Relaxed structures from a DFT study of Cl on O's site in amorphous Ga2O3

They can include metastable forms and reference structures, such as a clean host or a free molecule. Learned potentials proposed many of the starting structures, and made any amorphous part.

A periodic cell (1 Cl, 72 Ga and 107 O atoms, charge +1), relaxed in r2SCAN:
180
Lattice="12.8044 0 0 0 12.8044 0 0 0 12.8044" pbc="T T T"
Ga 0.514 3.091 0.004
O 0.149 11.974 0.124
O 6.42 1.248 0.344
Ga 8.098 2.093 0.323
Ga 2.755 7.57 0.324
O 10.254 12.224 0.335
O 11.578 2.261 0.403
O 5.372 11.102 0.413
Ga 1.899 12.757 0.551
O 3.833 2.571 0.731
O 4.341 6.361 0.711
O 10.021 6.601 0.708
Ga 8.756 11.131 0.804
Ga 11.678 0.458 0.852
O 3.955 8.889 0.911
Ga 7.23 5.067 1.022
O 11.831 8.905 1.01
Ga 9.977 8.472 1.135
O 2.343 10.964 1.226
Ga 5.476 2.319 1.558
O 1.107 3.572 1.691
O 6.841 6.736 1.723
O 1.676 7.202 1.745
Ga 12.627 7.265 1.65
Ga 5.105 7.658 1.848
O 8.817 4.527 1.918
O 5.932 4.081 2.039
O 7.437 11.831 2.023
O 8.55 1.853 2.115
O 9.55 10.115 2.122
O 2.068 0.857 2.164
Ga 5.898 10.841 2.193
Ga 2.616 2.633 2.252
O 11.821 5.635 2.365
O 6.283 9.07 2.549
O 12.155 0.456 2.638
Ga 9.96 5.875 2.553
O 9.491 7.691 2.886
Ga 7.673 7.859 2.887
Ga 2.901 10.643 2.944
O 5.715 1.252 3.018
Ga 0.346 4.526 3.073
Ga 7.589 0.562 3.204
O 4.525 11.518 3.227
Ga 4.774 4.842 3.311
Ga 8.892 3.328 3.35
O 3.448 3.657 3.449
O 4.588 6.717 3.456
O 0.009 8.171 3.461
Ga 1.806 7.585 3.634
O 3.107 8.955 3.622
O 9.362 12.555 3.75
Ga 0.993 0.447 3.764
Ga 9.483 10.71 3.834
Ga 10.92 0.646 3.992
O 1.299 5.801 3.982
O 1.635 11.454 4.048
O 9.405 5.02 4.247
O 0.251 3.184 4.31
Ga 4.926 0.159 4.463
O 10.332 2.349 4.539
O 7.804 2.359 4.548
O 7.329 7.373 4.622
O 6.755 12.56 4.725
O 2.182 1.381 4.77
O 5.915 4.492 4.83
Ga 4.191 7.9 4.932
Ga 12.055 8.955 4.875
O 8.13 10.233 5.048
O 10.894 10.41 4.963
O 12.299 0.266 5.138
Ga 6.217 2.791 5.472
Ga 11.671 3.335 5.536
O 2.465 7.426 5.535
O 5.339 9.335 5.47
O 4.838 1.68 5.628
O 11.761 5.212 5.566
Ga 6.669 5.947 5.61
Ga 0.761 5.777 5.742
Ga 7.104 8.844 5.689
Ga 1.779 10.924 5.794
Ga 1.699 2.691 5.917
Ga 9.871 5.491 5.978
O 0.576 9.48 6.046
O 4.033 12.095 6.006
Ga 8.922 2.11 6.111
O 10.841 8.116 6.085
Ga 7.679 11.788 6.102
O 5.147 6.796 6.242
O 1.974 4.536 6.388
O 8.977 0.28 6.537
O 8.075 5.718 6.744
O 9.975 3.561 6.8
O 2.963 9.892 6.784
Ga 4.718 10.468 6.831
O 12.789 2.656 6.864
Ga 10.47 9.856 6.867
Ga 12.3 12.675 6.904
O 7.329 2.713 7.014
Ga 1.834 8.352 7.147
Ga 4.034 0.789 7.15
O 0.503 6.937 7.217
O 1.208 12.041 7.163
O 6.348 11.293 7.349
O 2.655 1.96 7.441
O 7.504 8.273 7.383
O 8.892 10.653 7.608
O 10.429 6.029 7.746
Ga 11.61 7.427 7.698
O 11.358 11.287 7.66
O 11.126 0.917 7.929
Ga 2.611 5.237 7.972
Ga 4.842 7.312 7.967
O 3.032 7.012 8.23
Ga 9.683 12.473 8.278
O 5.459 0.924 8.366
O 3.994 4.077 8.422
O 4.945 9.078 8.42
Ga 9.97 4.423 8.546
Ga 7.826 6.601 8.458
O 11.132 8.985 8.542
Ga 12.164 2.29 8.566
Ga 6.964 1.975 8.651
Ga 7.902 9.518 8.714
Ga 1.814 11.223 8.771
O 5.986 6.187 8.917
O 1.593 9.345 8.916
O 3.311 12.272 8.94
O 8.014 0.45 9.067
Ga 2.435 2.709 9.11
Ga 6.429 12.181 9.084
O 1.501 4.377 9.214
O 8.528 5.117 9.411
O 0.828 1.737 9.514
O 10.956 3.282 9.514
Ga 5.391 4.478 9.47
Ga 11.614 10.543 9.58
O 8.185 7.999 9.767
O 6.794 10.468 9.847
O 6.748 3.305 9.883
O 10.056 11.578 9.934
O 0.392 11.676 9.923
O 0.836 6.965 10.2
Ga 5.28 9.438 10.216
Ga 2.282 8.429 10.388
Ga 3.807 0.285 10.522
O 3.542 2.146 10.518
Cl 10.617 6.874 10.515
O 5.57 12.63 10.715
Ga 0.31 0.51 10.832
Ga 0.986 5.202 10.818
O 11.343 0.932 10.922
O 3.639 9.852 10.904
Ga 7.989 4.451 11.096
O 4.785 4.742 11.211
O 11.863 9.62 11.211
O 3.222 7.123 11.327
Ga 12.518 7.875 11.357
O 5.895 8.129 11.377
Ga 9.676 12.7 11.374
Ga 10.739 2.677 11.454
O 12.309 4.213 11.628
Ga 7.767 7.862 11.602
O 9.067 1.657 11.66
O 9.734 4.23 11.821
Ga 4.995 6.513 11.788
Ga 3.633 3.438 11.91
O 7.299 6.053 11.945
O 1.992 4.202 12.012
O 8.041 11.823 12.046
O 3.096 12.285 12.013
O 1.365 8.879 12.146
O 1.188 1.398 12.257
Ga 10.984 5.524 12.334
Ga 6.338 12.405 12.351
O 7.25 3.641 12.621
O 12.586 6.561 12.674
Ga 3.661 10.504 12.694
O 8.616 9.017 12.776
Ga 0.018 10.143 12.758

A periodic cell (1 Cl, 72 Ga and 107 O atoms, charge +1), relaxed in HSE06:
180
Lattice="12.8044 0 0 0 12.8044 0 0 0 12.8044" pbc="T T T"
O 0.157 11.955 0.164
Ga 8.104 2.093 0.33
Ga 2.736 7.588 0.338
O 6.433 1.243 0.355
O 11.592 2.263 0.397
O 5.387 11.109 0.417
O 10.27 12.241 0.351
Ga 1.906 12.749 0.555
O 3.845 2.573 0.725
O 4.313 6.368 0.71
O 10.041 6.584 0.712
Ga 8.774 11.181 0.844
Ga 11.704 0.466 0.858
O 3.961 8.887 0.898
Ga 7.235 5.069 1.005
O 11.806 8.902 1.01
Ga 9.953 8.458 1.117
O 2.384 10.981 1.243
Ga 5.483 2.319 1.558
O 1.111 3.583 1.682
O 6.82 6.732 1.711
Ga 12.611 7.272 1.651
O 1.658 7.219 1.753
Ga 5.096 7.657 1.842
O 8.804 4.537 1.93
O 5.933 4.082 2.024
O 7.438 11.842 2.043
O 8.556 1.861 2.122
O 9.526 10.106 2.124
O 2.063 0.871 2.158
Ga 2.618 2.642 2.236
Ga 5.907 10.84 2.192
O 11.826 5.649 2.381
Ga 9.964 5.873 2.55
O 6.28 9.069 2.538
O 12.161 0.473 2.647
O 9.467 7.68 2.862
Ga 7.656 7.847 2.873
O 5.727 1.258 3.02
Ga 2.919 10.654 2.959
Ga 0.357 4.538 3.067
Ga 7.595 0.575 3.212
O 4.547 11.519 3.238
Ga 4.785 4.843 3.301
Ga 8.892 3.335 3.353
O 3.456 3.666 3.422
O 4.595 6.716 3.449
O 0.001 8.19 3.464
Ga 1.79 7.602 3.64
O 3.109 8.955 3.606
O 9.373 12.552 3.743
Ga 0.998 0.45 3.764
Ga 9.475 10.708 3.838
Ga 10.925 0.643 3.998
O 1.285 5.818 3.992
O 1.655 11.464 4.06
O 9.427 5.007 4.247
O 0.243 3.203 4.302
Ga 4.95 0.16 4.467
O 10.333 2.337 4.557
O 7.814 2.37 4.553
O 7.326 7.38 4.613
O 6.773 12.582 4.739
O 2.165 1.395 4.774
O 5.926 4.496 4.822
Ga 4.192 7.901 4.917
Ga 12.048 8.958 4.882
O 10.878 10.399 4.969
O 12.299 0.247 5.14
O 8.122 10.241 5.054
Ga 6.226 2.799 5.469
Ga 11.671 3.333 5.526
O 2.471 7.446 5.523
O 5.334 9.333 5.469
O 4.847 1.689 5.618
O 11.755 5.202 5.585
Ga 6.671 5.955 5.601
Ga 0.748 5.767 5.746
Ga 7.098 8.846 5.683
Ga 1.76 10.919 5.8
Ga 1.69 2.689 5.927
Ga 9.867 5.466 5.987
O 0.575 9.477 6.045
O 4.06 12.108 6.012
Ga 8.923 2.106 6.115
O 10.842 8.126 6.094
Ga 7.68 11.788 6.111
O 5.152 6.801 6.225
O 1.964 4.533 6.391
O 8.978 0.277 6.546
O 8.076 5.724 6.732
O 9.966 3.558 6.81
O 2.96 9.904 6.779
Ga 4.715 10.471 6.822
O 12.781 2.653 6.856
Ga 10.465 9.852 6.879
Ga 12.29 12.665 6.904
O 7.326 2.696 7.012
Ga 4.048 0.807 7.136
Ga 1.844 8.348 7.143
O 0.502 6.945 7.203
O 1.193 12.03 7.17
O 2.662 1.962 7.443
O 7.487 8.268 7.373
O 6.35 11.285 7.352
O 8.891 10.638 7.623
O 10.434 6.027 7.746
Ga 11.612 7.426 7.693
O 11.341 11.288 7.664
O 11.132 0.908 7.935
Ga 4.843 7.309 7.948
Ga 2.616 5.228 7.967
O 3.038 6.998 8.203
Ga 9.682 12.469 8.283
O 5.456 0.916 8.366
O 3.993 4.074 8.431
O 4.94 9.068 8.415
Ga 7.821 6.592 8.451
O 11.153 8.986 8.541
Ga 6.956 1.969 8.65
Ga 12.162 2.289 8.557
Ga 9.98 4.427 8.553
Ga 7.877 9.506 8.706
Ga 1.81 11.224 8.775
O 5.984 6.175 8.886
O 1.613 9.346 8.919
O 3.3 12.267 8.961
O 8.005 0.445 9.059
Ga 2.439 2.708 9.111
Ga 6.427 12.174 9.084
O 1.51 4.377 9.215
O 8.53 5.11 9.403
O 0.826 1.74 9.503
O 10.968 3.283 9.511
Ga 5.393 4.482 9.468
Ga 11.606 10.544 9.584
O 8.174 7.988 9.751
O 6.775 10.456 9.842
O 6.748 3.31 9.869
O 10.062 11.592 9.94
O 0.387 11.674 9.927
O 0.826 6.966 10.209
Ga 5.27 9.415 10.21
Ga 2.261 8.456 10.416
Ga 3.813 0.28 10.527
O 3.538 2.14 10.52
Cl 10.607 6.879 10.516
O 5.58 12.638 10.717
Ga 0.312 0.518 10.816
Ga 0.988 5.203 10.813
O 11.35 0.932 10.932
O 3.647 9.844 10.922
Ga 8.001 4.449 11.094
O 4.777 4.75 11.205
O 11.86 9.617 11.209
O 3.184 7.133 11.34
O 5.885 8.082 11.342
Ga 12.505 7.871 11.359
Ga 9.69 12.698 11.389
Ga 10.745 2.672 11.456
O 12.318 4.221 11.63
Ga 7.762 7.833 11.588
O 9.081 1.648 11.677
O 9.747 4.224 11.806
Ga 4.937 6.518 11.787
Ga 3.635 3.433 11.904
O 1.993 4.189 11.997
O 7.335 6.033 11.952
O 3.108 12.289 12.021
O 8.058 11.822 12.073
O 1.349 8.892 12.158
O 1.174 1.381 12.258
Ga 10.988 5.522 12.325
Ga 6.351 12.406 12.349
O 7.265 3.633 12.616
O 12.58 6.568 12.675
Ga 3.678 10.514 12.704
Ga 0.52 3.09 12.802
O 8.604 8.974 12.758
Ga 12.794 10.137 12.762

A periodic cell (1 Cl, 72 Ga and 107 O atoms, charge -1), relaxed in r2SCAN:
180
Lattice="12.8044 0 0 0 12.8044 0 0 0 12.8044" pbc="T T T"
Ga 0.471 3.024 0.028
O 8.672 9.012 0.025
O 0.148 11.82 0.112
Ga 8.08 2.066 0.334
O 10.242 12.189 0.316
O 6.404 1.218 0.35
Ga 2.819 7.619 0.37
O 5.335 11.105 0.404
O 11.556 2.167 0.468
Ga 1.883 12.671 0.54
O 3.839 2.532 0.738
Ga 11.721 0.345 0.84
O 4.387 6.335 0.785
O 10.138 6.59 0.768
Ga 8.768 11.064 0.79
O 11.914 8.778 0.867
Ga 7.268 5.046 1.038
O 4.047 8.893 0.959
Ga 10.073 8.464 1.166
O 2.466 11.013 1.262
Ga 12.673 7.123 1.447
Ga 5.477 2.31 1.571
O 1.085 3.498 1.716
O 1.685 7.257 1.742
O 6.92 6.726 1.756
O 8.878 4.515 1.903
Ga 5.181 7.66 1.86
O 5.961 4.07 2.049
O 7.459 11.775 2.024
O 8.514 1.83 2.123
O 9.685 10.139 2.115
O 2.05 0.817 2.161
Ga 2.611 2.579 2.249
Ga 5.892 10.813 2.157
O 11.858 5.636 2.429
O 6.346 9.068 2.547
Ga 10.002 5.884 2.592
O 12.152 0.368 2.651
O 9.535 7.713 2.911
Ga 7.721 7.863 2.937
O 5.714 1.247 3.035
Ga 2.941 10.651 2.957
Ga 0.384 4.515 3.067
Ga 7.582 0.517 3.181
Ga 8.908 3.326 3.328
Ga 4.758 4.87 3.262
O 4.579 11.492 3.264
O 3.486 3.622 3.405
O 4.668 6.735 3.462
O 12.8 8.191 3.522
O 3.145 8.965 3.615
Ga 1.775 7.639 3.654
Ga 0.984 0.397 3.767
Ga 9.524 10.698 3.837
O 9.354 12.551 3.778
O 1.383 5.787 3.937
Ga 10.904 0.669 3.984
O 1.679 11.446 4.07
O 9.34 5.074 4.255
O 10.339 2.416 4.399
O 0.281 3.225 4.362
Ga 4.928 0.116 4.488
O 7.741 2.474 4.536
O 7.369 7.379 4.665
O 6.768 12.576 4.727
O 2.128 1.365 4.797
O 5.827 4.522 4.828
Ga 4.251 7.926 4.914
Ga 12.144 9.028 4.96
O 8.133 10.226 4.997
O 10.899 10.425 5.018
O 12.258 0.264 5.158
Ga 6.082 2.803 5.408
Ga 11.622 3.344 5.5
O 11.725 5.217 5.503
O 2.56 7.425 5.493
O 5.412 9.346 5.486
O 4.783 1.609 5.648
Ga 6.671 5.934 5.604
Ga 0.76 5.688 5.655
Ga 7.176 8.843 5.766
Ga 2.015 10.982 5.824
Ga 1.627 2.658 5.963
Ga 9.85 5.514 5.981
O 0.762 9.512 6.006
O 3.935 12.034 5.992
Ga 8.746 2.293 6.115
Ga 7.721 11.825 6.09
O 10.959 8.202 6.236
O 5.203 6.839 6.258
O 1.929 4.492 6.441
O 8.879 0.532 6.512
O 9.918 3.59 6.754
O 8.054 5.745 6.77
O 12.683 2.666 6.87
O 3.05 9.845 6.891
Ga 10.36 9.881 6.919
Ga 4.791 10.406 6.903
Ga 12.312 12.452 6.862
O 7.136 2.85 7
O 0.608 6.843 7.086
Ga 1.881 8.322 7.087
O 1.286 12.071 7.145
Ga 3.907 0.723 7.197
O 6.289 11.424 7.313
O 7.766 8.376 7.429
O 8.892 11.026 7.42
O 2.596 1.979 7.486
O 10.461 5.993 7.726
Ga 11.719 7.37 7.74
O 11.717 10.908 7.661
O 11.181 0.676 7.938
Ga 2.414 5.317 8.048
Ga 4.809 7.29 7.975
O 3.011 7.053 8.232
Ga 9.48 12.708 8.248
O 5.339 0.939 8.399
O 5.099 9.034 8.414
Ga 12.08 2.184 8.54
O 3.853 4.15 8.496
Ga 9.947 4.433 8.549
Ga 7.792 6.631 8.487
Ga 6.787 2.051 8.613
O 10.155 9.314 8.785
Ga 1.753 11.209 8.782
O 5.944 6.179 8.934
Ga 8.318 9.515 8.877
O 3.268 12.27 8.907
O 1.574 9.339 8.987
O 7.896 0.594 9.057
Ga 2.365 2.806 9.148
Ga 6.424 12.177 9.063
O 10.78 3.12 9.433
O 1.414 4.481 9.367
O 8.487 5.096 9.402
O 0.771 1.801 9.523
Ga 5.292 4.509 9.504
Ga 11.428 10.741 9.533
O 6.971 10.481 9.776
O 6.654 3.334 9.897
O 8.003 7.917 9.869
Ga 12.331 8.065 9.857
O 0.347 11.767 9.888
O 9.921 11.779 9.87
Ga 5.497 9.388 10.201
O 0.973 7.063 10.372
Ga 3.787 0.272 10.487
O 3.491 2.139 10.526
Ga 2.359 8.488 10.489
Cl 10.479 6.885 10.679
O 5.549 12.575 10.693
Ga 0.318 0.544 10.828
O 3.832 9.839 10.821
O 11.985 9.593 10.909
O 11.343 0.928 10.958
Ga 7.976 4.425 11.095
Ga 0.928 5.327 11.089
O 4.763 4.734 11.273
O 3.296 7.134 11.399
Ga 9.646 12.748 11.412
Ga 10.755 2.673 11.468
O 12.258 3.989 11.549
O 5.935 8.149 11.53
O 9.044 1.679 11.664
Ga 7.79 7.814 11.703
O 9.726 4.229 11.825
Ga 3.602 3.415 11.93
Ga 5.031 6.501 11.858
O 3.035 12.229 11.934
O 7.295 6.009 12.008
O 1.965 4.151 12.092
O 8.025 11.814 12.061
O 1.731 9.157 12.216
O 1.166 1.337 12.299
Ga 11.03 5.481 12.34
Ga 6.313 12.379 12.338
Ga 0.072 9.952 12.537
O 7.248 3.613 12.632
Ga 3.611 10.435 12.627
O 12.753 6.135 12.665

A periodic cell (1 Cl, 72 Ga and 107 O atoms, charge -1), relaxed in HSE06:
180
Lattice="12.8044 0 0 0 12.8044 0 0 0 12.8044" pbc="T T T"
Ga 0.479 3.014 0.023
O 8.665 8.989 0.019
O 0.154 11.807 0.145
Ga 8.084 2.07 0.34
O 10.255 12.182 0.324
O 6.415 1.216 0.357
Ga 2.791 7.651 0.383
O 5.358 11.109 0.409
O 11.573 2.154 0.467
Ga 1.887 12.665 0.54
O 3.853 2.537 0.73
O 4.356 6.345 0.787
O 10.183 6.58 0.771
Ga 8.778 11.072 0.805
Ga 11.733 0.338 0.85
O 11.9 8.774 0.869
O 4.054 8.894 0.943
Ga 7.275 5.046 1.029
Ga 10.059 8.452 1.16
O 2.497 11.022 1.268
Ga 12.655 7.111 1.422
Ga 5.484 2.309 1.573
O 1.092 3.504 1.707
O 1.657 7.274 1.743
O 6.897 6.717 1.752
O 8.875 4.52 1.912
Ga 5.168 7.657 1.859
O 5.963 4.069 2.039
O 7.465 11.774 2.032
O 8.511 1.837 2.131
O 9.666 10.124 2.123
O 2.046 0.826 2.153
Ga 2.616 2.584 2.23
Ga 5.903 10.81 2.161
O 11.871 5.64 2.434
O 6.343 9.062 2.539
Ga 10.013 5.877 2.588
O 12.157 0.373 2.66
O 9.51 7.692 2.886
Ga 7.703 7.845 2.929
O 5.724 1.243 3.031
Ga 2.954 10.655 2.965
Ga 0.403 4.524 3.061
Ga 7.588 0.517 3.179
Ga 8.913 3.327 3.334
Ga 4.767 4.866 3.258
O 4.595 11.489 3.27
O 3.493 3.624 3.38
O 4.674 6.729 3.461
O 12.792 8.212 3.548
O 3.147 8.957 3.589
Ga 1.754 7.654 3.656
Ga 0.989 0.395 3.765
Ga 9.519 10.699 3.842
O 9.363 12.549 3.77
O 1.377 5.801 3.945
Ga 10.909 0.664 3.991
O 1.702 11.454 4.079
O 9.359 5.064 4.251
O 10.346 2.411 4.399
O 0.283 3.245 4.358
Ga 4.946 0.115 4.491
O 7.748 2.489 4.546
O 7.369 7.383 4.663
O 6.782 12.589 4.732
O 2.109 1.372 4.801
O 5.831 4.523 4.828
Ga 4.247 7.928 4.901
Ga 12.141 9.045 4.981
O 8.127 10.233 5.003
O 10.885 10.426 5.026
O 12.257 0.245 5.16
Ga 6.088 2.808 5.412
Ga 11.623 3.344 5.485
O 11.719 5.209 5.515
O 2.558 7.45 5.481
O 5.411 9.339 5.488
O 4.792 1.611 5.64
Ga 6.664 5.941 5.6
Ga 0.747 5.685 5.656
Ga 7.175 8.845 5.763
Ga 2.011 10.992 5.836
Ga 1.617 2.659 5.967
Ga 9.842 5.492 5.984
O 0.76 9.531 6.021
O 3.946 12.043 5.998
Ga 8.739 2.289 6.124
Ga 7.721 11.827 6.097
O 5.199 6.843 6.246
O 10.955 8.224 6.25
O 1.915 4.493 6.446
O 8.878 0.532 6.518
O 9.906 3.586 6.757
O 8.049 5.747 6.762
O 12.673 2.659 6.857
O 3.053 9.85 6.879
Ga 10.356 9.89 6.934
Ga 4.79 10.406 6.895
Ga 12.31 12.452 6.868
O 7.13 2.836 7.005
O 0.597 6.864 7.061
Ga 1.881 8.327 7.078
Ga 3.915 0.734 7.188
O 1.28 12.071 7.156
O 6.288 11.418 7.315
O 7.755 8.376 7.427
O 8.889 11.03 7.425
O 2.604 1.986 7.483
O 10.457 5.988 7.718
Ga 11.715 7.367 7.732
O 11.708 10.917 7.673
O 11.179 0.678 7.938
Ga 2.428 5.306 8.043
Ga 4.803 7.291 7.959
O 3.01 7.042 8.206
Ga 9.479 12.706 8.252
O 5.337 0.93 8.399
O 5.085 9.028 8.413
Ga 12.075 2.189 8.528
O 3.861 4.149 8.5
Ga 9.946 4.433 8.546
Ga 7.787 6.624 8.482
Ga 6.778 2.045 8.619
O 10.142 9.333 8.797
Ga 1.748 11.217 8.793
O 5.941 6.176 8.906
Ga 8.307 9.504 8.877
O 3.257 12.275 8.925
O 7.888 0.589 9.05
O 1.593 9.35 8.991
Ga 2.369 2.804 9.146
Ga 6.425 12.169 9.064
O 10.794 3.132 9.426
O 1.431 4.481 9.368
O 8.486 5.09 9.397
O 0.768 1.806 9.506
Ga 5.299 4.517 9.501
Ga 11.419 10.743 9.54
O 6.956 10.466 9.773
O 6.652 3.34 9.887
O 8.007 7.905 9.863
Ga 12.311 8.056 9.864
O 0.345 11.77 9.9
O 9.928 11.796 9.877
Ga 5.484 9.372 10.196
O 0.958 7.063 10.368
Ga 3.796 0.273 10.491
O 3.491 2.139 10.525
Ga 2.33 8.506 10.507
Cl 10.47 6.874 10.676
O 5.559 12.581 10.695
Ga 0.317 0.558 10.811
O 3.835 9.828 10.845
O 11.986 9.594 10.908
O 11.348 0.931 10.961
Ga 7.992 4.43 11.1
Ga 0.935 5.325 11.084
O 4.758 4.749 11.266
O 3.251 7.144 11.414
Ga 9.658 12.745 11.426
Ga 10.767 2.666 11.473
O 5.927 8.099 11.493
O 12.266 3.98 11.552
O 9.06 1.67 11.686
Ga 7.787 7.794 11.695
O 9.74 4.218 11.818
Ga 3.607 3.416 11.923
Ga 4.965 6.512 11.86
O 3.057 12.238 11.947
O 7.354 5.997 12.027
O 1.968 4.141 12.08
O 8.037 11.811 12.076
O 1.708 9.158 12.228
O 1.164 1.323 12.29
Ga 11.038 5.47 12.326
Ga 6.327 12.383 12.337
Ga 0.055 9.951 12.545
O 7.259 3.61 12.627
O 12.757 6.124 12.65
Ga 3.639 10.453 12.636

A periodic cell (72 Ga and 108 O atoms), relaxed in r2SCAN:
180
Lattice="12.8044 0 0 0 12.8044 0 0 0 12.8044" pbc="T T T"
Ga 0.471 3.016 0.028
O 0.144 11.838 0.102
O 6.38 1.206 0.328
Ga 8.062 2.043 0.289
O 10.226 12.137 0.316
O 11.55 2.133 0.426
Ga 2.741 7.613 0.359
O 5.33 11.068 0.386
Ga 1.862 12.69 0.537
O 3.837 2.556 0.716
O 4.334 6.341 0.731
O 10.124 6.583 0.664
Ga 8.716 11.026 0.728
Ga 11.699 0.321 0.818
O 4.016 8.869 0.913
Ga 7.269 5.044 1.023
O 11.867 8.813 1.025
Ga 10.022 8.42 1.123
O 2.408 10.989 1.259
Ga 5.479 2.309 1.546
Ga 12.655 7.136 1.455
O 1.074 3.509 1.711
O 6.858 6.703 1.752
O 1.67 7.176 1.764
O 8.874 4.51 1.886
Ga 5.131 7.63 1.85
O 5.947 4.063 2.03
O 7.437 11.771 1.999
O 2.062 0.839 2.148
O 8.466 1.838 2.075
O 9.531 10.063 2.083
Ga 2.618 2.609 2.221
Ga 5.875 10.803 2.153
O 11.859 5.609 2.361
O 12.2 0.272 2.606
Ga 10 5.832 2.595
O 6.317 9.052 2.556
O 9.513 7.644 2.851
Ga 7.702 7.83 2.893
O 5.706 1.253 3.029
Ga 2.917 10.622 2.953
Ga 0.393 4.52 3.086
Ga 7.567 0.54 3.159
O 4.541 11.491 3.235
Ga 8.967 3.28 3.312
Ga 4.778 4.826 3.285
O 3.457 3.63 3.421
O 4.639 6.695 3.46
O 0.005 8.169 3.513
O 3.145 8.923 3.579
Ga 1.771 7.595 3.671
Ga 9.467 10.754 3.732
O 9.332 12.579 3.723
Ga 1.006 0.407 3.755
Ga 10.934 0.635 3.886
O 1.322 5.792 4.023
O 10.498 2.412 4.093
O 1.658 11.433 4.059
O 9.339 4.989 4.275
O 0.369 3.202 4.361
Ga 4.902 0.126 4.456
O 7.847 2.291 4.544
O 7.395 7.375 4.644
O 6.737 12.464 4.666
O 2.17 1.302 4.832
O 5.916 4.464 4.808
O 10.95 10.54 4.798
Ga 4.231 7.903 4.905
Ga 12.147 9.09 4.869
O 12.237 0.295 5.144
O 8.329 10.201 5.201
Ga 6.208 2.753 5.406
Ga 11.644 3.233 5.431
O 2.531 7.466 5.529
O 5.411 9.354 5.452
O 4.848 1.622 5.631
O 11.702 5.136 5.555
Ga 6.713 5.91 5.572
Ga 0.674 5.693 5.744
Ga 7.148 8.81 5.742
Ga 1.906 11.002 5.822
Ga 1.652 2.659 5.937
O 0.662 9.557 6.038
O 3.983 12.067 6.007
Ga 9.811 5.185 6.112
O 10.803 8.361 6.095
Ga 7.625 11.802 6.095
Ga 8.819 2.054 6.164
O 5.224 6.821 6.214
O 8.953 0.235 6.543
O 1.885 4.516 6.485
Ga 10.23 10.073 6.533
O 10.047 3.322 6.568
O 12.73 2.566 6.825
O 8.046 5.633 6.774
O 3.002 9.893 6.836
Ga 4.747 10.431 6.843
Ga 12.264 12.58 6.892
O 7.257 2.69 7.001
O 0.455 6.985 7.093
Ga 1.839 8.36 7.122
Ga 3.982 0.78 7.172
O 1.206 12.071 7.17
O 6.326 11.326 7.343
O 7.632 8.265 7.425
O 2.64 1.991 7.474
Ga 11.552 7.479 7.532
O 11.409 11.056 7.597
O 8.883 10.692 7.702
O 10.45 6.026 7.761
Ga 4.811 7.269 7.934
O 11.121 0.765 7.994
Ga 2.515 5.265 8.057
O 3.006 7.031 8.203
Ga 9.599 12.485 8.346
O 5.433 0.919 8.368
O 3.947 4.127 8.424
O 5.031 9.034 8.363
Ga 12.018 2.315 8.497
Ga 7.829 6.571 8.455
Ga 6.915 1.995 8.659
Ga 7.986 9.48 8.806
Ga 1.812 11.215 8.761
O 5.978 6.198 8.913
O 11.386 8.685 8.898
O 1.585 9.365 8.921
O 3.293 12.294 8.919
O 7.973 0.463 9.076
Ga 2.324 2.753 9.143
Ga 6.398 12.173 9.09
O 1.488 4.466 9.386
Ga 10.33 5.059 9.351
O 0.717 1.786 9.473
O 10.868 3.321 9.474
Ga 5.345 4.5 9.463
O 8.509 5.183 9.48
Ga 11.629 10.542 9.527
O 8.333 7.967 9.825
O 6.797 10.447 9.835
O 6.708 3.33 9.873
O 10.049 11.532 9.935
O 0.365 11.681 9.884
O 0.82 7.062 10.145
Ga 5.293 9.385 10.172
Ga 3.768 0.292 10.518
O 3.474 2.151 10.517
O 10.899 6.357 10.544
Ga 11.987 7.831 10.489
Ga 2.168 8.463 10.468
O 5.534 12.622 10.702
Ga 0.274 0.525 10.771
O 3.679 9.824 10.843
O 11.302 0.904 10.897
Ga 7.94 4.429 11.097
Ga 0.952 5.376 11.064
O 4.763 4.742 11.217
O 11.836 9.553 11.182
O 5.903 8.054 11.32
O 3.136 7.093 11.36
Ga 9.673 12.672 11.384
Ga 10.741 2.654 11.456
O 9.051 1.624 11.645
Ga 7.774 7.801 11.615
O 12.267 4.074 11.653
O 9.721 4.229 11.729
Ga 4.908 6.512 11.794
Ga 3.588 3.446 11.908
O 7.338 6.022 12.017
O 8.005 11.796 12.007
O 3.045 12.24 11.968
O 1.961 4.2 12.106
O 1.149 1.335 12.24
Ga 11.027 5.532 12.243
O 1.616 9.078 12.242
Ga 6.298 12.365 12.336
O 12.719 6.439 12.503
O 7.231 3.604 12.62
Ga 3.586 10.441 12.648
Ga 0.037 9.969 12.695
O 8.634 8.988 12.767
